Relaxed crystal structures

CuHgSe2 (I-42d), relaxed in r2SCAN:
{"group": "I-42d", "cell": {"a": 5.846, "c": 11.363}, "sites": [["Cu", "4a", 0, 0, 0], ["Hg", "4b", 0, 0, 0.5], ["Se", "8d", 0.2059, 0.25, 0.125]]}
